Relaxed structures from a DFT study of these cases:
- the reaction O-H* + HfCp2Cl2 → O-Hf(C5H5)Cl2* + CpH (HfCp2Cl2 = dichlorobis(cyclopentadienyl)hafnium) on amorphous SiO2 with 4.1 OH per nm²
- the reaction O-H* + HfCp2Cl2 → O-Hf(C5H5)2Cl* + HCl (HfCp2Cl2 = dichlorobis(cyclopentadienyl)hafnium) on amorphous SiO2 with 4.1 OH per nm²
- dichlorobis(cyclopentadienyl)hafnium adsorbed on amorphous SiO2 with 4.1 OH per nm²

They can include metastable forms and reference structures, such as a clean host or a free molecule. Learned potentials proposed many of the starting structures, and made any amorphous part.

A slab (C10Cl2H22HfO60Si29), relaxed in r2SCAN+rVV10 with the first 34 atoms held:
124
Lattice="12.0481 0 0 -0.1842 12.0409 0 0 0 32.5" pbc="T T F"
H 6.495 8.504 6
H 1.397 2.37 6.221
H 5.891 4.253 6.189
H 11.44 11.547 6.236
O 0.269 11.59 6.618
O 0.771 2.226 6.933
O 8.161 3.645 7.092
H 10.634 4.226 7.212
Si 6.606 3.958 7.436
Si 6.571 8.685 7.449
Si 0.771 0.764 7.654
O 7.192 10.182 7.744
H 2.94 4.14 7.884
Si 9.444 3.98 8.027
O 5.941 2.668 8.148
O 7.549 7.546 8.092
O 5.076 8.57 8.086
O 2.237 0.405 8.21
O 6.488 5.182 8.481
O 9.145 0.083 8.704
O 11.695 0.874 8.784
O 9.067 5.368 8.81
O 3.884 10.753 8.875
O 9.703 2.679 8.951
Si 7.654 6.183 8.968
Si 7.948 10.878 9
Si 3.326 0.06 9.346
Si 10.2 1.178 9.301
Si 4.285 9.267 9.312
O 8.806 9.659 9.647
O 2.968 8.441 9.835
O 6.863 11.426 10.101
O 5.329 9.28 10.562
O 2.308 11.819 10.685
Si 3.008 4.292 9.328
O 2.999 5.886 9.474
O 4.474 1.162 9.661
Si 5.364 2.516 9.672
O 4.376 3.744 9.989
O 1.79 3.58 10.126
O 7.316 6.415 10.536
Si 2.832 7.026 10.574
O 6.519 2.627 10.825
O 10.356 1.1 10.901
Si 9.192 9.467 11.215
O 1.372 6.823 11.258
O 10.68 9.991 11.489
Si 1.292 3.318 11.649
O 11.724 3.288 11.555
O 4.112 7.034 11.588
O 8.994 7.954 11.715
Si 7.11 11.49 11.706
O 9.041 3.184 11.776
Si 10.452 2.365 11.917
Si 4.955 8.4 11.91
O 7.978 0.86 12.02
Si 7.615 2.429 12.01
Si 7.65 7.075 11.967
Si 2.005 0.293 12.134
O 8.171 10.352 12.104
O 1.95 1.924 12.186
O 0.331 11.789 12.361
O 6.398 7.985 12.493
O 1.703 4.608 12.581
Si 1.148 6.139 12.717
O 5.875 11.349 12.746
Si 11.43 10.571 12.795
O 3.98 9.275 12.852
O 7.928 6.035 13.168
O 0.243 9.313 13.334
O 2.757 11.636 13.268
O 10.718 1.821 13.403
O 11.701 6.143 13.352
O 7.159 2.726 13.54
O 1.953 7.18 13.689
Si 3.366 10.29 13.95
O 10.381 11.201 13.872
Si 1.173 8.461 14.35
H 3.241 5.147 14.436
Si 5.954 11.284 14.396
Si 10.349 0.674 14.48
H 8.011 10.424 14.602
Si 8.254 6.437 14.723
O 9.706 7.186 14.722
O 8.776 0.863 14.804
Si 7.452 1.809 14.879
Si 11.201 6.609 14.852
O 2.285 9.5 14.876
O 7.106 10.242 14.881
O 4.555 10.712 14.944
O 6.252 0.729 15.001
H 5.349 3.735 15.219
H 7.01 8.28 15.153
Cl 1.631 2.832 15.302
C 3.699 5.211 15.407
O 7.118 7.347 15.393
O 0.163 7.768 15.42
O 8.42 5.079 15.614
O 11.248 0.842 15.803
H 11.973 1.486 15.768
C 4.811 4.444 15.827
H 9.339 4.956 15.922
O 11.122 5.343 15.861
H 7.704 3.668 16.036
O 7.424 2.736 16.184
H 3.547 0.624 16.42
H 11.817 5.127 16.507
C 3.282 6.008 16.487
H 2.433 6.673 16.508
Hf 2.929 3.62 17.192
C 5.112 4.807 17.162
C 3.497 1.191 17.337
H 5.567 1.977 17.516
C 4.15 5.749 17.582
H 5.924 4.415 17.752
C 4.565 1.91 17.911
H 1.365 0.972 17.961
C 2.349 1.374 18.151
Cl 1.026 4.676 18.285
H 4.084 6.203 18.559
C 4.076 2.55 19.084
C 2.715 2.195 19.238
H 4.649 3.173 19.753
H 2.057 2.534 20.022

A slab (C10Cl2H22HfO60Si29), relaxed in r2SCAN+rVV10 with the first 34 atoms held:
124
Lattice="12.0481 0 0 -0.1842 12.0409 0 0 0 32.5" pbc="T T F"
H 6.495 8.504 6
H 1.397 2.37 6.221
H 5.891 4.253 6.189
H 11.44 11.547 6.236
O 0.269 11.59 6.618
O 0.771 2.226 6.933
O 8.161 3.645 7.092
H 10.634 4.226 7.212
Si 6.606 3.958 7.436
Si 6.571 8.685 7.449
Si 0.771 0.764 7.654
O 7.192 10.182 7.744
H 2.94 4.14 7.884
Si 9.444 3.98 8.027
O 5.941 2.668 8.148
O 7.549 7.546 8.092
O 5.076 8.57 8.086
O 2.237 0.405 8.21
O 6.488 5.182 8.481
O 9.145 0.083 8.704
O 11.695 0.874 8.784
O 9.067 5.368 8.81
O 3.884 10.753 8.875
O 9.703 2.679 8.951
Si 7.654 6.183 8.968
Si 7.948 10.878 9
Si 3.326 0.06 9.346
Si 10.2 1.178 9.301
Si 4.285 9.267 9.312
O 8.806 9.659 9.647
O 2.968 8.441 9.835
O 6.863 11.426 10.101
O 5.329 9.28 10.562
O 2.308 11.819 10.685
Si 3.008 4.288 9.33
O 2.987 5.883 9.475
O 4.471 1.165 9.662
Si 5.365 2.517 9.671
O 4.381 3.748 9.988
O 1.8 3.564 10.137
O 7.318 6.416 10.536
Si 2.835 7.024 10.575
O 6.524 2.626 10.819
O 10.357 1.097 10.901
Si 9.196 9.466 11.213
O 1.381 6.822 11.272
O 10.687 9.984 11.484
O 11.731 3.281 11.562
O 4.119 7.03 11.581
Si 1.3 3.311 11.661
O 8.997 7.953 11.714
Si 7.113 11.488 11.705
O 9.046 3.182 11.773
Si 10.455 2.362 11.918
Si 4.957 8.398 11.908
O 7.974 0.859 12.025
Si 7.617 2.431 12.007
Si 7.652 7.076 11.967
Si 2.008 0.285 12.139
O 8.179 10.354 12.102
O 1.953 1.918 12.215
O 0.333 11.783 12.366
O 6.4 7.989 12.49
O 1.71 4.599 12.593
Si 1.158 6.132 12.728
O 5.875 11.334 12.737
O 3.971 9.264 12.846
Si 11.432 10.562 12.795
O 7.93 6.039 13.169
O 0.248 9.307 13.333
O 2.761 11.63 13.274
O 10.718 1.818 13.405
O 11.705 6.134 13.353
O 7.155 2.737 13.532
O 1.958 7.17 13.707
O 10.367 11.191 13.861
Si 3.368 10.277 13.953
Si 1.171 8.454 14.358
Si 5.959 11.273 14.388
Si 10.341 0.661 14.472
H 8.022 10.416 14.578
Si 8.239 6.445 14.729
O 9.691 7.198 14.739
O 8.775 0.884 14.807
H 3.171 5.275 14.785
Si 11.183 6.609 14.844
Si 7.439 1.817 14.87
O 2.285 9.495 14.88
O 7.12 10.244 14.875
O 4.567 10.691 14.937
O 6.248 0.725 14.975
H 7.007 8.297 15.157
O 7.096 7.358 15.381
O 0.146 7.766 15.413
Cl 1.253 3.184 15.495
H 5.286 3.841 15.544
O 8.389 5.088 15.62
O 11.276 0.788 15.776
H 11.848 1.571 15.827
C 3.589 5.26 15.777
H 3.465 0.861 15.873
H 11.81 4.706 15.922
H 9.311 4.956 15.918
O 11.083 5.35 15.862
H 7.662 3.674 16.044
O 7.383 2.74 16.176
C 4.702 4.49 16.177
C 3.408 1.162 16.908
C 3.105 5.961 16.9
H 2.236 6.6 16.934
H 5.463 1.901 17.306
Hf 2.789 3.523 17.406
H 1.287 0.714 17.452
C 4.934 4.746 17.554
C 2.257 1.088 17.741
C 4.462 1.713 17.661
C 3.943 5.645 18.001
H 5.732 4.324 18.145
Cl 1.104 4.352 18.887
C 2.604 1.598 19.004
C 3.957 2.02 18.953
H 3.823 6.012 19.009
H 1.941 1.706 19.847
H 4.517 2.458 19.766

A slab (C10Cl2H22HfO60Si29), relaxed in r2SCAN+rVV10 with the first 34 atoms held:
124
Lattice="12.0481 0 0 -0.1842 12.0409 0 0 0 32.5" pbc="T T F"
H 6.495 8.504 6
H 1.397 2.37 6.221
H 5.891 4.253 6.189
H 11.44 11.547 6.236
O 0.269 11.59 6.618
O 0.771 2.226 6.933
O 8.161 3.645 7.092
H 10.634 4.226 7.212
Si 6.606 3.958 7.436
Si 6.571 8.685 7.449
Si 0.771 0.764 7.654
O 7.192 10.182 7.744
H 2.94 4.14 7.884
Si 9.444 3.98 8.027
O 5.941 2.668 8.148
O 7.549 7.546 8.092
O 5.076 8.57 8.086
O 2.237 0.405 8.21
O 6.488 5.182 8.481
O 9.145 0.083 8.704
O 11.695 0.874 8.784
O 9.067 5.368 8.81
O 3.884 10.753 8.875
O 9.703 2.679 8.951
Si 7.654 6.183 8.968
Si 7.948 10.878 9
Si 3.326 0.06 9.346
Si 10.2 1.178 9.301
Si 4.285 9.267 9.312
O 8.806 9.659 9.647
O 2.968 8.441 9.835
O 6.863 11.426 10.101
O 5.329 9.28 10.562
O 2.308 11.819 10.685
Si 3.008 4.289 9.33
O 2.988 5.883 9.476
O 4.471 1.165 9.662
Si 5.365 2.517 9.671
O 4.381 3.748 9.988
O 1.801 3.566 10.139
O 7.317 6.416 10.536
Si 2.834 7.025 10.576
O 6.524 2.626 10.819
O 10.357 1.097 10.901
Si 9.197 9.466 11.213
O 1.381 6.823 11.273
O 10.688 9.983 11.481
O 11.731 3.281 11.562
O 4.119 7.031 11.582
Si 1.3 3.312 11.662
O 8.997 7.953 11.713
Si 7.114 11.488 11.705
O 9.046 3.181 11.773
Si 10.455 2.361 11.918
Si 4.957 8.399 11.909
O 7.975 0.859 12.024
Si 7.617 2.43 12.007
Si 7.651 7.077 11.966
Si 2.009 0.286 12.139
O 8.18 10.354 12.101
O 1.954 1.919 12.216
O 0.333 11.784 12.364
O 6.401 7.99 12.49
O 1.709 4.6 12.594
Si 1.157 6.133 12.729
O 5.876 11.333 12.738
O 3.972 9.266 12.847
Si 11.434 10.561 12.791
O 7.929 6.04 13.169
O 0.254 9.308 13.326
O 2.762 11.631 13.274
O 10.718 1.815 13.405
O 11.704 6.137 13.354
O 7.157 2.736 13.532
O 1.958 7.169 13.709
O 10.369 11.186 13.858
Si 3.369 10.279 13.954
Si 1.172 8.456 14.356
Si 5.961 11.273 14.388
Si 10.343 0.657 14.47
H 8.022 10.412 14.573
H 3.204 5.216 14.72
Si 8.237 6.448 14.728
O 9.688 7.203 14.737
O 8.777 0.88 14.804
Si 11.18 6.615 14.842
Si 7.444 1.816 14.869
O 2.286 9.496 14.881
O 7.121 10.242 14.873
O 4.568 10.692 14.937
O 6.252 0.725 14.976
H 7.004 8.297 15.156
O 7.093 7.359 15.381
O 0.142 7.774 15.411
Cl 1.237 3.188 15.492
H 5.322 3.841 15.568
O 8.39 5.092 15.621
C 3.6 5.238 15.72
O 11.279 0.78 15.774
H 3.608 0.922 15.836
H 11.835 1.573 15.835
H 11.803 4.709 15.915
H 9.312 4.964 15.919
O 11.08 5.359 15.864
H 7.673 3.675 16.042
O 7.394 2.74 16.175
C 4.714 4.498 16.167
C 3.078 5.961 16.814
H 2.198 6.587 16.811
C 3.496 1.202 16.873
H 1.371 0.675 17.321
H 5.513 1.982 17.374
Hf 2.794 3.533 17.383
C 4.91 4.796 17.543
C 2.316 1.076 17.656
C 4.502 1.764 17.682
C 3.898 5.694 17.939
H 5.702 4.405 18.163
C 2.594 1.573 18.941
Cl 1.124 4.351 18.885
H 3.751 6.09 18.932
C 3.935 2.033 18.955
H 1.892 1.645 19.756
H 4.448 2.471 19.799

A slab (C10Cl2H22HfO60Si29), relaxed in r2SCAN+rVV10 with the first 34 atoms held:
124
Lattice="12.0481 0 0 -0.1842 12.0409 0 0 0 32.5" pbc="T T F"
H 6.495 8.504 6
H 1.397 2.37 6.221
H 5.891 4.253 6.189
H 11.44 11.547 6.236
O 0.269 11.59 6.618
O 0.771 2.226 6.933
O 8.161 3.645 7.092
H 10.634 4.226 7.212
Si 6.606 3.958 7.436
Si 6.571 8.685 7.449
Si 0.771 0.764 7.654
O 7.192 10.182 7.744
H 2.94 4.14 7.884
Si 9.444 3.98 8.027
O 5.941 2.668 8.148
O 7.549 7.546 8.092
O 5.076 8.57 8.086
O 2.237 0.405 8.21
O 6.488 5.182 8.481
O 9.145 0.083 8.704
O 11.695 0.874 8.784
O 9.067 5.368 8.81
O 3.884 10.753 8.875
O 9.703 2.679 8.951
Si 7.654 6.183 8.968
Si 7.948 10.878 9
Si 3.326 0.06 9.346
Si 10.2 1.178 9.301
Si 4.285 9.267 9.312
O 8.806 9.659 9.647
O 2.968 8.441 9.835
O 6.863 11.426 10.101
O 5.329 9.28 10.562
O 2.308 11.819 10.685
Si 3.01 4.292 9.33
O 2.996 5.887 9.475
O 4.472 1.163 9.66
Si 5.366 2.515 9.67
O 4.381 3.745 9.989
O 1.797 3.583 10.141
O 7.314 6.42 10.533
Si 2.842 7.025 10.578
O 6.529 2.619 10.813
O 10.344 1.088 10.903
Si 9.2 9.464 11.211
O 1.393 6.823 11.281
O 10.691 9.98 11.478
O 11.722 3.266 11.554
O 4.126 7.031 11.583
Si 1.289 3.313 11.658
O 8.998 7.952 11.715
Si 7.111 11.483 11.704
O 9.043 3.168 11.795
Si 10.452 2.346 11.929
Si 4.961 8.4 11.911
O 7.963 0.854 12.048
Si 7.606 2.427 12.015
Si 7.652 7.074 11.964
Si 2.01 0.291 12.138
O 8.181 10.352 12.1
O 1.955 1.925 12.209
O 0.33 11.797 12.361
O 6.405 7.988 12.496
O 1.669 4.596 12.611
Si 1.151 6.142 12.738
O 5.87 11.312 12.73
Si 11.433 10.573 12.785
O 3.974 9.259 12.855
O 7.93 6.022 13.153
O 11.691 6.17 13.345
O 0.264 9.329 13.325
O 2.765 11.627 13.262
O 10.738 1.808 13.418
O 7.118 2.747 13.527
O 1.951 7.168 13.73
O 10.348 11.202 13.834
Si 3.371 10.284 13.953
Si 1.173 8.471 14.363
Si 5.966 11.254 14.378
Si 10.32 0.657 14.481
H 8.006 10.326 14.478
Si 8.255 6.401 14.712
O 9.685 7.186 14.723
O 8.779 0.977 14.839
Si 11.192 6.64 14.844
Si 7.398 1.845 14.876
O 2.288 9.508 14.886
O 7.125 10.215 14.856
O 4.571 10.69 14.942
O 6.266 0.698 14.97
H 0.721 3.043 15.023
H 2.809 4.741 14.988
H 6.982 8.21 15.168
C 1.731 2.824 15.337
C 2.824 3.714 15.312
O 7.099 7.277 15.397
O 0.122 7.818 15.412
O 8.451 5.031 15.576
O 11.269 0.649 15.775
C 2.188 1.587 15.869
C 3.948 3.051 15.854
H 9.357 4.929 15.923
O 11.172 5.365 15.855
H 1.579 0.71 16.023
H 4.939 3.459 15.973
H 7.617 3.676 16.064
C 3.553 1.726 16.179
O 7.264 2.768 16.18
H 11.289 1.35 16.445
H 11.902 5.29 16.496
H 4.196 0.96 16.581
Cl 1.777 5.603 17.568
Hf 2.344 3.243 17.715
Cl 0.053 2.544 18.144
H 5.382 2.769 18.352
C 4.478 2.887 18.93
H 3.715 0.794 19.111
C 3.593 1.845 19.322
H 4.369 5.084 19.253
C 3.952 4.102 19.414
C 2.546 2.425 20.077
C 2.753 3.817 20.12
H 1.706 1.897 20.498
H 2.1 4.545 20.575

A slab (C10Cl2H22HfO60Si29), relaxed in r2SCAN+rVV10 with the first 34 atoms held:
124
Lattice="12.0481 0 0 -0.1842 12.0409 0 0 0 32.5" pbc="T T F"
H 6.495 8.504 6
H 1.397 2.37 6.221
H 5.891 4.253 6.189
H 11.44 11.547 6.236
O 0.269 11.59 6.618
O 0.771 2.226 6.933
O 8.161 3.645 7.092
H 10.634 4.226 7.212
Si 6.606 3.958 7.436
Si 6.571 8.685 7.449
Si 0.771 0.764 7.654
O 7.192 10.182 7.744
H 2.94 4.14 7.884
Si 9.444 3.98 8.027
O 5.941 2.668 8.148
O 7.549 7.546 8.092
O 5.076 8.57 8.086
O 2.237 0.405 8.21
O 6.488 5.182 8.481
O 9.145 0.083 8.704
O 11.695 0.874 8.784
O 9.067 5.368 8.81
O 3.884 10.753 8.875
O 9.703 2.679 8.951
Si 7.654 6.183 8.968
Si 7.948 10.878 9
Si 3.326 0.06 9.346
Si 10.2 1.178 9.301
Si 4.285 9.267 9.312
O 8.806 9.659 9.647
O 2.968 8.441 9.835
O 6.863 11.426 10.101
O 5.329 9.28 10.562
O 2.308 11.819 10.685
Si 3.008 4.289 9.33
O 2.99 5.883 9.476
O 4.472 1.164 9.662
Si 5.366 2.516 9.672
O 4.381 3.748 9.989
O 1.799 3.565 10.135
O 7.317 6.416 10.536
Si 2.833 7.025 10.575
O 6.522 2.627 10.823
O 10.357 1.097 10.901
Si 9.195 9.465 11.213
O 1.377 6.824 11.266
O 10.686 9.983 11.48
O 11.73 3.281 11.56
O 4.115 7.032 11.585
Si 1.298 3.312 11.658
O 8.996 7.952 11.715
Si 7.113 11.488 11.706
O 9.046 3.182 11.774
Si 10.455 2.361 11.917
Si 4.956 8.399 11.91
O 7.977 0.859 12.021
Si 7.618 2.429 12.009
Si 7.65 7.075 11.967
Si 2.006 0.288 12.138
O 8.178 10.353 12.102
O 1.954 1.921 12.213
O 0.33 11.788 12.357
O 6.399 7.989 12.49
O 1.707 4.603 12.588
Si 1.152 6.135 12.723
O 5.876 11.34 12.741
O 3.975 9.268 12.849
Si 11.437 10.562 12.787
O 7.927 6.038 13.17
O 11.699 6.139 13.346
O 0.26 9.309 13.318
O 2.755 11.631 13.274
O 10.718 1.816 13.405
O 7.163 2.729 13.538
O 1.955 7.17 13.701
O 10.378 11.185 13.86
Si 3.366 10.281 13.953
Si 1.172 8.456 14.351
Si 5.957 11.276 14.391
Si 10.351 0.655 14.469
H 3.218 5.183 14.576
H 8.016 10.415 14.593
Si 8.234 6.445 14.729
O 9.686 7.199 14.738
O 8.782 0.86 14.801
Si 11.18 6.613 14.838
Si 7.457 1.806 14.873
O 2.286 9.493 14.88
O 7.112 10.238 14.878
O 4.56 10.702 14.939
O 6.257 0.725 14.985
H 6.999 8.294 15.156
H 5.305 3.725 15.341
O 7.091 7.357 15.383
O 0.141 7.774 15.404
Cl 1.281 3.191 15.493
C 3.677 5.223 15.548
O 8.389 5.09 15.624
O 11.285 0.791 15.773
H 11.868 1.566 15.816
H 11.819 4.723 15.933
H 9.312 4.959 15.916
O 11.082 5.353 15.855
H 3.458 0.831 16.008
H 7.684 3.668 16.039
C 4.776 4.436 15.955
O 7.428 2.728 16.18
C 3.27 6.015 16.639
H 2.425 6.686 16.669
C 3.424 1.219 17.015
H 5.509 1.921 17.327
Hf 2.884 3.631 17.326
C 5.078 4.775 17.3
H 1.3 0.887 17.622
C 4.507 1.795 17.707
C 4.14 5.739 17.724
C 2.287 1.25 17.868
H 5.885 4.364 17.886
H 4.079 6.18 18.707
Cl 1.267 4.639 18.772
C 4.033 2.222 18.976
C 2.669 1.85 19.08
H 4.619 2.705 19.744
H 2.023 2.047 19.919

A slab (C10Cl2H22HfO60Si29), relaxed in r2SCAN+rVV10 with the first 34 atoms held:
124
Lattice="12.0481 0 0 -0.1842 12.0409 0 0 0 32.5" pbc="T T F"
H 6.495 8.504 6
H 1.397 2.37 6.221
H 5.891 4.253 6.189
H 11.44 11.547 6.236
O 0.269 11.59 6.618
O 0.771 2.226 6.933
O 8.161 3.645 7.092
H 10.634 4.226 7.212
Si 6.606 3.958 7.436
Si 6.571 8.685 7.449
Si 0.771 0.764 7.654
O 7.192 10.182 7.744
H 2.94 4.14 7.884
Si 9.444 3.98 8.027
O 5.941 2.668 8.148
O 7.549 7.546 8.092
O 5.076 8.57 8.086
O 2.237 0.405 8.21
O 6.488 5.182 8.481
O 9.145 0.083 8.704
O 11.695 0.874 8.784
O 9.067 5.368 8.81
O 3.884 10.753 8.875
O 9.703 2.679 8.951
Si 7.654 6.183 8.968
Si 7.948 10.878 9
Si 3.326 0.06 9.346
Si 10.2 1.178 9.301
Si 4.285 9.267 9.312
O 8.806 9.659 9.647
O 2.968 8.441 9.835
O 6.863 11.426 10.101
O 5.329 9.28 10.562
O 2.308 11.819 10.685
Si 3.014 4.295 9.331
O 3.012 5.891 9.463
O 4.471 1.165 9.662
Si 5.366 2.516 9.67
O 4.384 3.748 9.988
O 1.808 3.59 10.158
O 7.317 6.418 10.535
Si 2.854 7.021 10.574
O 6.526 2.629 10.813
O 10.356 1.096 10.901
Si 9.198 9.466 11.213
O 1.414 6.789 11.285
O 10.691 9.976 11.489
O 11.73 3.279 11.554
O 4.136 7.032 11.581
Si 1.298 3.311 11.672
O 8.999 7.954 11.711
Si 7.115 11.491 11.704
O 9.046 3.185 11.77
Si 10.453 2.364 11.912
Si 4.965 8.403 11.912
O 7.972 0.865 12.02
Si 7.615 2.436 12.004
Si 7.654 7.079 11.965
Si 2.006 0.28 12.14
O 8.186 10.362 12.101
O 1.944 1.913 12.222
O 0.333 11.772 12.366
O 6.411 8.001 12.488
O 1.694 4.57 12.648
Si 1.182 6.12 12.75
O 5.875 11.336 12.735
Si 11.44 10.548 12.8
O 3.978 9.265 12.854
O 7.929 6.042 13.167
O 11.713 6.157 13.334
O 0.256 9.295 13.342
O 2.76 11.628 13.273
O 10.72 1.82 13.402
O 7.147 2.748 13.524
O 1.978 7.158 13.73
O 10.379 11.184 13.869
Si 3.368 10.279 13.957
Si 1.181 8.442 14.371
Si 5.956 11.287 14.385
Si 10.326 0.657 14.455
H 8.022 10.446 14.6
Si 8.226 6.461 14.727
O 9.693 7.188 14.737
O 8.76 0.877 14.778
Si 11.184 6.607 14.826
Si 7.433 1.833 14.863
O 2.286 9.497 14.885
O 7.118 10.262 14.88
O 4.562 10.709 14.941
O 6.238 0.742 14.965
H 3.827 2.266 15.098
H 7.026 8.344 15.139
O 7.096 7.402 15.354
O 0.147 7.752 15.418
H 3.627 4.918 15.465
O 8.34 5.111 15.625
C 3.075 2.775 15.684
O 11.271 0.777 15.76
O 11.098 5.308 15.805
C 2.957 4.172 15.86
H 9.244 4.938 15.937
H 11.628 1.643 15.975
H 11.909 4.82 16.01
H 7.556 3.693 16.079
O 7.436 2.726 16.18
C 2.022 2.152 16.401
H 1.838 1.09 16.456
C 1.868 4.419 16.718
H 4.411 0.379 16.977
C 1.28 3.161 17.056
H 1.598 5.377 17.139
H 0.467 3.012 17.754
C 4.408 0.85 17.948
Cl 5.28 4.752 17.863
H 6.37 1.889 17.991
Hf 3.53 3.158 18.145
C 5.455 1.621 18.494
H 2.417 0.279 18.795
C 3.355 0.801 18.904
C 5.053 2.053 19.783
Cl 2.327 4.274 19.887
C 3.77 1.526 20.042
H 5.618 2.698 20.437
H 3.184 1.697 20.93

A slab (C10ClH21HfO60Si29), relaxed in r2SCAN+rVV10 with the first 34 atoms held:
122
Lattice="12.0481 0 0 -0.1842 12.0409 0 0 0 32.5" pbc="T T F"
H 6.495 8.504 6
H 1.397 2.37 6.221
H 5.891 4.253 6.189
H 11.44 11.547 6.236
O 0.269 11.59 6.618
O 0.771 2.226 6.933
O 8.161 3.645 7.092
H 10.634 4.226 7.212
Si 6.606 3.958 7.436
Si 6.571 8.685 7.449
Si 0.771 0.764 7.654
O 7.192 10.182 7.744
H 2.94 4.14 7.884
Si 9.444 3.98 8.027
O 5.941 2.668 8.148
O 7.549 7.546 8.092
O 5.076 8.57 8.086
O 2.237 0.405 8.21
O 6.488 5.182 8.481
O 9.145 0.083 8.704
O 11.695 0.874 8.784
O 9.067 5.368 8.81
O 3.884 10.753 8.875
O 9.703 2.679 8.951
Si 7.654 6.183 8.968
Si 7.948 10.878 9
Si 3.326 0.06 9.346
Si 10.2 1.178 9.301
Si 4.285 9.267 9.312
O 8.806 9.659 9.647
O 2.968 8.441 9.835
O 6.863 11.426 10.101
O 5.329 9.28 10.562
O 2.308 11.819 10.685
Si 3.01 4.303 9.338
O 2.99 5.897 9.489
O 4.471 1.167 9.663
Si 5.368 2.518 9.672
O 4.385 3.751 9.986
O 1.805 3.609 10.175
O 7.336 6.411 10.543
Si 2.838 7.031 10.6
O 6.537 2.628 10.812
O 10.363 1.09 10.901
Si 9.213 9.464 11.202
O 1.41 6.804 11.343
O 10.719 9.972 11.404
O 11.743 3.263 11.592
O 4.13 7.042 11.596
Si 1.31 3.328 11.695
O 9.014 7.956 11.719
Si 7.128 11.489 11.7
O 9.07 3.172 11.784
Si 10.471 2.337 11.937
Si 4.968 8.409 11.915
O 7.988 0.861 12.019
Si 7.632 2.433 12
Si 7.666 7.082 11.971
Si 2.026 0.307 12.136
O 8.203 10.36 12.094
O 1.987 1.939 12.228
O 0.335 11.833 12.334
O 6.419 8.005 12.479
O 1.688 4.584 12.683
Si 11.476 10.562 12.7
O 5.892 11.341 12.734
Si 1.174 6.133 12.814
O 3.988 9.282 12.853
O 7.938 6.068 13.2
O 0.376 9.345 13.179
O 2.783 11.656 13.262
O 10.734 1.771 13.423
O 7.176 2.745 13.522
O 11.724 6.157 13.453
O 1.973 7.181 13.788
O 10.363 11.129 13.751
Si 3.396 10.315 13.95
Si 1.197 8.53 14.314
Si 10.335 0.563 14.431
Si 5.98 11.303 14.383
H 8.047 10.442 14.486
Si 8.209 6.555 14.742
O 8.791 0.872 14.803
O 9.695 7.219 14.779
Si 7.46 1.83 14.861
Si 11.214 6.71 14.926
O 2.303 9.553 14.878
O 7.169 10.296 14.86
O 4.597 10.71 14.939
O 6.266 0.749 14.972
H 7.099 8.516 15.123
O 7.114 7.566 15.325
O 0.087 8.002 15.359
O 11.298 0.475 15.719
O 8.195 5.234 15.702
H 7.624 3.724 15.951
H 10.255 3.159 16.08
O 11.377 5.609 16.074
O 7.48 2.773 16.15
H 11.229 1.144 16.409
H 0.834 2.9 16.634
H 8.418 5.478 16.621
H 1.871 6.86 16.939
C 10.691 3.069 17.063
C 0.035 2.972 17.357
C 1.409 6.719 17.904
Hf 11.434 5.245 18.012
H -0.095 8.352 17.978
C 9.993 3.165 18.277
H 8.925 3.271 18.374
Cl 9.261 6.223 18.515
C 0.375 7.506 18.454
H 2.451 4.913 18.672
C 0.174 2.985 18.764
C 1.699 5.675 18.809
H 1.102 2.907 19.308
C 10.939 3.139 19.332
C 0.048 6.967 19.723
C 0.858 5.836 19.945
H 10.713 3.204 20.386
H 11.328 7.335 20.384
H 0.841 5.201 20.818
